Relaxed structures: amorphous As12Ge11Se77

A learned potential made each cell by melting and quenching, and DFT then relaxed it at 0 K.

A cell of the glass, with its volume free (As12Ge11Se77), relaxed in r2SCAN+rVV10:
100
Lattice="14.3281 0 0 0 14.3281 0 0 0 14.3281" pbc="T T T"
Se 3.72 3.666 0.063
As 7.506 13.008 0.063
As 13.498 12.978 0.059
Se 4.148 11.13 0.351
As 13.06 8.57 0.562
Se 11.433 11.841 0.583
Se 6.728 6.026 0.879
Se 0.666 9.977 0.975
Se 2.981 7.317 1.056
Ge 4.472 5.499 1.39
Se 1.163 5.971 1.643
Se 8.791 14.137 1.779
Se 8.016 10.527 1.911
Se 13.755 14.023 2.229
Se 5.032 11.973 2.387
Se 9.057 3.74 2.591
Se 11.865 9.042 2.63
Se 1.874 1.986 2.861
Se 12.934 3.55 2.977
Se 8.753 8.688 3.125
Se 3.301 13.385 3.112
Se 11.642 6.773 3.222
As 8.91 12.305 3.374
Se 5.758 1.724 3.561
Se 13.897 12.217 3.703
Se 4.23 5.264 3.778
Se 2.382 9.554 3.91
Ge 10.841 2.951 4.041
Ge 3.764 2.932 4.054
Se 7.283 3.58 4.127
Se 1.425 5.92 4.078
Se 6.748 7.721 4.111
Ge 1.877 11.848 4.325
Se 10.804 0.59 4.355
Se 0.108 2.272 4.384
Se 6.982 13.036 4.647
As 13.47 6.572 4.793
Se 8.153 6.317 5.375
Se 6.581 10.936 5.634
Se 13.442 8.767 5.743
Se 10.632 4.259 6.028
Se 3.018 9.168 6.14
Se 3.092 2.714 6.341
Se 12.899 4.955 6.506
Se 12.25 11.841 6.476
As 10.194 0.129 6.667
Se 2.093 12.012 6.729
Se 1.171 14.224 6.84
Se 1.263 5.824 7.014
Ge 0.992 8.133 7.079
Se 8.573 1.817 7.247
Se 5.261 2.732 7.251
Se 4.703 6.46 7.405
Ge 7.077 6.673 7.487
Se 5.179 13.842 7.484
Ge 13.4 13.58 7.709
Se 12.059 1.214 7.755
As 6.093 11.627 7.897
Se 7.701 8.782 8.34
Se 11.517 10.514 8.342
Ge 7.205 0.278 8.439
Se 8.242 12.499 8.681
Ge 5.239 4.581 8.782
Se 7.578 4.959 9.078
Se 11.414 6.765 9.157
Se 0.613 9.047 9.252
Se 4.101 9.3 9.507
Se 13.637 12.798 9.95
Se 12.872 5.01 10.031
Se 11.381 12.16 9.989
As 6.243 8.389 10.235
Se 6.506 1.422 10.435
Se 1.625 7.266 10.413
Se 3.848 4.59 10.703
Se 10.403 2.219 10.871
Se 11.299 8.314 10.883
Se 4.473 12.687 11.051
Se 0.32 1.883 11.24
Se 7.249 10.272 11.377
Se 14.141 6.192 11.543
As 3.872 10.426 11.649
Ge 8.452 1.174 11.787
Se 1.527 10.911 11.831
Se 2.532 1.605 11.959
As 9.365 7.307 11.984
As 9.62 4.03 12.264
Se 8.866 13.259 12.4
As 5.334 3.796 12.569
Se 6.169 6.051 12.92
Se 1.317 9.032 13.202
Se 8.161 9.053 13.16
Se 13.614 2.355 13.32
Se 11.862 10.089 13.428
Ge 4.191 13.16 13.371
Se 12.164 0.546 13.604
Se 8.246 2.575 13.691
Se 11.47 4.761 13.662
Se 2.213 0.102 13.772
Se 5.806 0.357 14.204
Se 10.132 6.659 14.21

A cell of the glass, with its volume free (As12Ge11Se77), relaxed in r2SCAN+rVV10:
100
Lattice="14.462 0 0 0 14.462 0 0 0 14.462" pbc="T T T"
Se 2.724 1.557 0.2
Se 2.037 5.191 0.155
Se 6.294 3.264 0.425
Se 6.084 14.066 0.528
Ge 12.724 2.351 0.609
Se 0.333 8.599 0.684
Se 10.948 10.08 0.766
Ge 12.897 11.464 0.786
Se 9.285 11.773 0.823
Se 4.526 12.4 1.107
Se 14.128 0.445 1.247
Ge 4.887 1.523 1.256
Se 9.06 5.319 1.309
Ge 3.569 6.597 1.352
Se 13.385 6.743 1.438
Se 1.887 3.305 1.539
Se 9.341 1.358 1.653
Se 12.289 13.524 1.8
Se 8.137 8.711 2.095
Se 14.324 10.262 2.281
Ge 9.974 3.504 2.546
Se 5.918 9.421 2.469
Se 12.357 3.468 2.668
Se 5.329 5.669 2.678
Se 2.346 7.578 3.167
As 8.43 6.603 3.253
Se 4.4 1.692 3.582
Se 10.754 7.139 3.786
Se 7.623 0.648 4.097
Se 1.3 13.203 4.11
Se 6.412 2.718 4.183
Ge 4.303 7.009 4.377
As 10.133 10.362 4.423
As 2.739 11.342 4.59
Se 5.545 9.055 4.746
As 9.808 1.264 4.943
Se 9.407 3.664 4.87
Se 1.279 3.986 4.866
Se 9.212 12.518 5.056
Se 14.149 5.607 5.387
Se 12.389 10.5 5.431
Se 4.269 12.858 5.694
Se 2.423 14.351 5.944
As 10.36 7.361 6.161
Se 8.951 9.273 6.193
Se 13.174 1.301 6.377
Se 4.659 5.785 6.36
Se 1.195 7.127 6.46
Se 12.919 13.448 6.467
Se 12.463 8.457 6.627
Se 1.456 10.623 6.558
Ge 10.554 13.216 6.919
Se 1.772 3.499 7.121
Se 9.525 0.879 7.328
Se 3.238 9.369 7.495
As 2.651 5.666 7.722
Se 11.528 3.694 7.866
Se 5.832 3.5 8.443
Se 3.853 0.222 8.629
Se 10.703 11.599 8.626
Se 7.074 13.209 8.591
As 13.223 2.192 8.688
Se 12.284 5.781 8.687
Se 8.422 5.983 8.855
Se 1.5 0.14 9.213
As 5.621 11.488 9.52
As 2.291 9.063 9.739
Ge 4.437 2.19 9.838
Ge 8.706 11.982 9.812
Se 11.733 0.68 9.912
Se 13.38 8.394 9.971
Ge 7.302 4.308 10.113
Se 7.48 9.989 10.07
Ge 10.397 5.969 10.188
Se 13.291 13.442 10.248
Se 4.474 8.283 10.407
Se 2.428 3.335 10.47
Se 2.152 11.36 10.558
Se 8.876 2.639 10.714
Se 0.041 6.521 10.917
Se 1.618 1.247 11.298
Se 12.021 9.255 11.635
Se 5.333 12.636 11.625
Se 5.577 1.573 11.808
Se 10.27 4.195 11.766
Se 10.234 7.668 11.861
Se 9.243 13.085 11.873
Se 6.471 5.371 12.063
As 3.64 6.785 12.141
Se 1.413 7.756 12.408
As 3.675 11.076 12.415
Se 13.911 13.796 12.531
As 4.941 3.609 12.933
Se 14.093 11.522 13.154
Se 13.707 3.831 13.442
Se 8.026 11.672 13.359
Se 12.448 5.76 14.032
Se 10.636 1.766 14.125
Se 4.416 8.042 14.081
Se 2.731 12.584 14.09

A cell of the glass, with its volume free (As12Ge11Se77), relaxed in r2SCAN+rVV10:
100
Lattice="14.4715 0 0 0 14.4715 0 0 0 14.4715" pbc="T T T"
Se 12.434 6.367 0.085
Se 8.77 7.553 0.299
Se 5.957 1.754 0.64
Se 7.009 14.091 0.627
Se 9.602 3.664 0.657
Se 10.78 11.886 0.695
Se 2.388 1.43 0.811
Ge 5.456 8.386 0.987
Ge 10.326 5.847 1.07
Se 5.31 12.58 1.15
Ge 12.685 1.081 1.33
Se 1.653 7.112 1.484
Se 1.245 4.809 1.643
Se 5.737 4.788 1.599
Se 10.404 0.498 1.735
Se 9.037 10.754 1.821
Se 14.194 13.835 1.82
Se 3.659 9.687 1.872
Se 0.654 10.336 2.619
Se 7.1 8.186 2.729
As 10.329 2.672 2.821
Se 12.711 2.97 2.791
As 4.282 5.706 3.307
Se 10.378 6.226 3.404
As 0.482 8.047 3.381
Se 11.52 8.321 3.439
Se 13.059 11.042 3.505
Se 4.405 0.508 3.568
Se 2.445 4.19 3.605
Se 9.916 10.004 3.866
Ge 3.879 9.319 4.206
Se 7.099 12.058 4.444
Se 2.381 0.139 4.695
Se 3.709 11.619 4.748
Se 5.972 8.385 4.831
Se 8.004 0.932 4.85
Se 9.114 13.251 5.007
Ge 6.029 14.076 5.068
Se 2.153 8.006 5.158
Se 5.486 5.377 5.342
Se 5.718 2.972 5.752
Se 13.458 11.573 5.754
Se 2.132 2.063 5.994
Se 12.858 5.076 6.007
Se 13.59 1.385 6.273
Se 9.061 4.783 6.434
Se 11.253 1.445 6.481
Se 13.424 9.468 6.779
Ge 11.136 3.794 7.039
Se 11.126 9.009 6.988
Ge 4.169 11.832 7.074
Ge 7.358 3.402 7.408
Se 5.297 13.924 7.357
Se 5.564 10.19 8.033
As 14.056 4.464 8.068
Se 2.007 11.883 8.065
As 2.291 1.103 8.249
As 7.479 11.661 8.428
Se 8.186 1.473 8.511
Se 14.367 0.923 8.578
Se 0.368 6.693 8.569
Se 11.152 12.575 8.641
Se 2.948 3.368 8.861
Se 6.259 4.889 8.947
Ge 10.779 10.273 8.958
Se 11.91 4.192 9.26
Se 8.544 9.763 9.612
Se 8.35 5.329 9.917
Se 11.659 1.022 10.246
Se 12.436 9.191 10.348
Se 2.697 11.968 10.307
Se 3.752 8.53 10.443
As 6.919 1.805 10.552
Se 7.112 12.42 10.707
Se 5.603 14.218 10.737
As 1.788 9.846 10.92
As 0.686 6.511 10.981
As 11.177 13.267 10.985
Ge 2.31 2.926 11.11
Se 1.681 0.719 11.269
Se 3.072 6.485 11.399
Se 10.493 7.613 11.532
Se 0.348 4.243 11.641
Se 13.443 12.652 11.685
Se 10.444 2.094 11.979
Se 8.13 4.597 12.141
Se 8.486 0.873 12.152
Se 11.749 5.852 12.346
Ge 12.654 10.549 12.354
Se 4.172 3.374 12.543
Se 8.129 6.963 12.568
Se 10.44 10.596 13.2
Se 1.713 10.326 13.302
As 4.104 1.203 13.617
Se 13.45 1.534 13.611
Se 6.226 9.653 13.567
Se 4.841 11.562 13.571
Se 14.115 9.22 13.65
As 0.793 0.016 14.15
Se 4.914 6.278 14.46

A cell of the glass, with its volume free (As12Ge11Se77), relaxed in r2SCAN+rVV10:
100
Lattice="14.4206 0 0 0 14.4206 0 0 0 14.4206" pbc="T T T"
Se 6.842 12.868 0.143
Se 10.683 2.092 0.175
Se 10.276 7.213 0.509
Se 4.952 2.491 0.621
Se 1.059 7.524 0.679
Se 1.256 1.122 0.933
Se 13.954 11.834 0.852
Se 4.954 7.781 0.982
Se 7.896 4.897 1.075
As 9.138 12.689 1.068
Se 9.458 10.285 1.152
Ge 7.16 2.693 1.497
Se 13.137 4.638 1.463
Se 3.942 13.443 1.756
Se 1.507 3.233 2.132
Se 13.871 6.746 2.23
Ge 2.882 8.067 2.151
Se 1.665 13.94 2.544
Se 10.334 6.855 2.811
Se 2.422 10.318 2.845
As 4.601 11.368 2.803
Se 6.145 7.636 3.028
Se 11.975 10.046 3.26
As 8.423 5.427 3.36
Se 3.251 2.775 3.583
Se 5.001 5.689 3.724
Se 7.234 2.285 3.837
Se 9.401 3.268 4.016
Se 11.498 13.168 3.953
Se 2.956 6.738 4.155
Se 7.97 13.635 4.223
Se 8.379 11.28 4.523
Se 13.759 9.456 4.684
Se 4.223 14.393 4.949
Se 10.004 0.179 5.049
As 12.932 3.249 4.993
As 10.735 11.192 5.093
Se 5.013 12.152 5.101
Se 0.245 0.584 5.288
Se 0.033 11.666 5.425
Ge 1.807 2.449 5.466
Se 0.477 4.389 5.796
Se 11.31 4.885 5.791
Se 12.684 6.892 5.785
Se 9.243 8.368 6.086
Se 5.457 8.259 6.378
Se 2.035 11.099 6.469
Se 12.947 1.466 6.656
Ge 4.781 0.857 7.101
Se 7.075 1.448 7.289
Se 3.218 2.651 7.365
Ge 11.201 7.891 7.368
As 7.344 13.413 7.409
Se 7.562 5.274 7.486
Ge 7.436 7.654 7.48
Se 9.741 13.112 7.727
Se 1.91 7.674 7.886
Se 12.475 9.746 8.121
Se 10.21 2.912 8.503
As 4.212 7.934 8.502
As 1.542 9.991 8.58
Se 4.356 13.64 8.799
Se 3.926 10.276 8.929
Ge 9.252 4.999 9.103
Se 10.959 6.649 9.332
Se 0.008 12.802 9.455
Se 9.278 11.573 9.566
Se 7.476 8.538 9.719
Se 6.506 13.355 9.719
As 0.107 0.839 9.964
Se 4.621 3.541 9.978
Se 0.499 4.179 9.962
Ge 11.388 10.606 10.081
Se 9.492 1.626 10.385
Se 11.191 0.09 10.521
Se 6.574 6.618 10.743
Ge 2.449 3.277 11
Se 13.262 11.68 11.167
Se 2.026 0.963 11.448
Se 8.395 5.248 11.357
Se 5.756 2.21 11.498
Se 13.01 0.931 11.788
Se 10.451 9.192 11.802
As 5.507 10.639 12.016
Se 3.945 12.423 12.045
As 14.34 4.284 12.35
Se 4.008 8.645 12.31
Se 1.868 9.582 12.293
Se 13.26 6.461 12.461
Se 10.908 3.699 12.892
Se 2.272 4.599 12.966
Se 5.71 3.809 13.257
Se 0.758 12.865 13.518
Se 10.506 12.924 13.487
Ge 10.881 10.62 13.695
As 2.629 11.38 13.789
Ge 11.805 5.55 14.121
Se 13.104 9.939 14.211
Se 8.482 1.324 14.418
Se 6.046 10.658 14.411

A cell of the glass, with its volume free (As12Ge11Se77), relaxed in r2SCAN+rVV10:
100
Lattice="14.5696 0 0 0 14.5696 0 0 0 14.5696" pbc="T T T"
Se 9.281 2.906 0.044
Se 6.614 13.27 0.041
Se 7.685 5.996 0.158
Se 10.832 7.972 0.392
Se 0.463 6.678 0.746
Se 9.516 0.758 0.866
Se 7.341 3.931 1.11
Se 9.307 10.892 1.189
Se 0.866 3.244 1.736
Se 9.189 6.991 1.744
Se 1.746 12.588 1.806
Se 12.717 12.692 1.86
Se 2.819 8.956 2.021
As 14.498 11.027 1.968
As 3.387 6.621 2.115
Se 6.119 10.394 2.211
Ge 0.358 5.351 2.756
Se 5.311 1.667 2.883
Ge 10.963 11.44 2.859
Se 5.487 7.082 3.252
Se 6.258 12.51 3.28
Se 12.444 2.006 3.432
Se 14.423 0.796 3.577
Se 5.183 3.877 3.739
As 4.576 9.287 3.68
Se 11.856 9.378 3.739
Se 12.86 5.731 3.864
Se 2.191 5.922 4.112
Se 8.567 2.14 4.267
Se 7.959 9.441 4.38
Se 6.702 0.729 4.515
Se 10.011 12.825 4.562
Ge 7.877 11.788 4.868
As 13.295 13.778 4.965
Ge 12.909 3.677 5.092
Se 8.41 5.669 5.067
Se 0.709 12.455 5.28
As 7.112 3.701 5.368
Se 1.222 8.926 5.731
Se 12.091 9.931 6.006
Se 0.473 3.741 6.143
Se 2.511 0.469 6.352
As 7.021 7.158 6.42
Ge 14.336 10.618 6.481
Se 11.109 3.598 6.649
Se 8.794 8.74 6.554
Se 3.775 11.195 6.634
As 5.113 13.175 6.779
Se 3.955 2.262 6.889
Se 13.095 0.478 7.031
Se 3.69 6.161 6.999
Se 7.355 12.332 7.113
Ge 0.574 1.612 7.207
Se 11.191 5.812 7.331
Se 0.221 7.392 7.263
Se 4.813 9.734 8.165
Se 7.536 1.836 8.27
Se 5.2 4.98 8.319
Se 10.182 10.836 8.539
Ge 2.21 7.188 8.575
Ge 5.227 1.392 8.74
Se 7.129 6.342 8.676
Se 14.028 10.83 8.838
As 12.117 12.351 8.763
Se 12.926 5.604 8.998
Se 4.842 13.663 9.122
Se 0.971 2.054 9.528
Se 3.065 9.192 9.621
Se 11.934 1.931 10.023
As 8.321 0.584 10.156
Se 0.614 14.406 10.215
Se 1.737 5.624 10.315
Se 8.781 11.072 10.353
Se 12.167 7.221 10.467
Se 5.019 2.545 10.824
Se 11.857 12.668 11.111
Ge 13.024 0.168 11.212
Se 9.913 2.104 11.2
Se 9.39 9.037 11.5
Se 5.793 8.748 11.593
Se 5.289 6.463 11.699
Se 6.664 1.237 11.896
Se 10.733 6.011 11.923
Se 1.538 7.238 11.992
Se 14.174 3.897 12.56
As 5.206 12.941 12.663
Se 0.251 12.062 12.928
Se 7.617 9.194 13.005
As 3.578 6.774 13.331
Se 3.405 14.482 13.256
Se 3.282 4.408 13.545
Se 3.972 10.987 13.523
Se 13.273 0.498 13.582
As 8.645 13.983 13.598
Se 12.536 2.716 13.745
Se 11.937 6.167 13.93
Se 10.085 12.03 13.885
Ge 2.299 12.545 14.043
Se 14.479 10.157 14.24
Ge 1.04 4.55 14.348

A cell of the glass, with its volume free (As12Ge11Se77), relaxed in r2SCAN+rVV10:
100
Lattice="14.4132 0 0 0 14.4132 0 0 0 14.4132" pbc="T T T"
As 4.788 5.608 0.098
Se 7.448 11.726 0.062
Se 8.866 0.613 0.324
Se 2.429 1.855 0.357
Se 5.311 10.726 0.414
As 0.837 0.028 0.541
Ge 4.16 12.808 0.527
Se 8.152 4.581 0.626
Ge 10.456 5.175 0.81
Se 3.503 7.397 1.128
Se 0.234 5.113 1.182
As 9.465 8.819 1.241
Se 2.022 12.507 1.479
Ge 7.458 13.587 1.608
Ge 8.903 2.569 1.669
Se 11.18 7.205 1.786
Se 12.136 12.673 1.769
Se 4.555 3.881 1.882
Se 5.253 14.378 1.939
Se 13.217 10.54 1.985
Se 11.16 3.267 2.059
Se 0.002 1.011 2.562
Se 7.56 8.083 2.591
Se 1.357 5.52 3.169
Se 5.7 5.214 3.434
Se 0.352 7.696 3.512
Se 7.591 2.072 3.562
Se 6.713 11.034 3.573
Se 2.022 1.343 3.806
Se 8.084 12.89 3.833
Se 4.377 11.495 4.148
Se 11.115 0.869 4.309
Se 13.297 10.45 4.31
Se 4.268 9.092 4.524
Se 8.306 7.326 4.687
Ge 1.921 8.863 4.905
Se 4.064 5.95 5.006
Se 1.053 11.086 5.016
As 9.423 2.45 5.095
Se 14.024 4.885 5.846
Se 1.037 1.162 5.919
Se 8.983 9.264 5.859
Se 10.4 5.406 6.244
Se 5.04 14.123 6.247
Se 4.465 1.958 6.307
Se 10.657 11.938 6.297
Se 11.814 7.347 6.366
Ge 10.704 14.283 6.405
Se 7.008 10.391 6.489
As 1.441 3.454 6.577
Se 6.436 3.283 6.781
Se 8.685 0.992 6.891
Ge 5.213 5.291 7.044
Se 1.92 7.619 6.957
Se 6.771 6.933 7.65
Se 13.487 9.656 7.812
Se 12.19 0.646 8.075
Ge 13.288 4.71 8.084
Se 3.392 9.127 8.058
Se 10.916 4.271 8.244
Ge 12.056 11.526 8.17
Se 13.68 13.255 8.287
Se 5.042 13.369 8.47
As 11.922 8.022 8.688
As 7.386 12.735 8.72
Se 0.48 3.116 8.779
Se 7.091 10.353 8.913
Se 4 5.185 9.086
Se 13.632 6.521 9.573
As 5.747 6.735 9.83
As 1.976 9.245 9.995
Se 10.617 11.086 9.965
Se 1.768 11.654 10.154
Se 8.923 7.304 10.576
Se 6.198 2.362 10.737
Se 8.165 1.057 10.774
Se 2.7 1.822 10.829
Se 7.551 5.434 10.889
As 12.121 2.41 11.073
Se 7.562 13.233 11.077
Se 11.48 0.081 11.152
Se 12.642 10.838 11.398
Se 0.721 0.819 11.543
Se 3.792 9.16 11.593
Se 7.989 8.972 11.982
Se 10.309 3.298 12.383
Se 0.97 11.57 12.353
Se 13.921 2.488 12.71
Se 4.22 13.416 12.67
Ge 3.768 1.294 12.898
Se 3.075 5.068 12.9
Se 5.727 2.661 13.038
Se 11.384 5.304 13.05
Se 0.523 8.221 13.215
As 2.388 9.777 13.404
Se 11.666 10.181 13.375
Se 12.241 13.943 13.359
Se 7.934 7.851 14.04
As 10.733 12.328 14.22
Ge 1.729 6.485 14.264
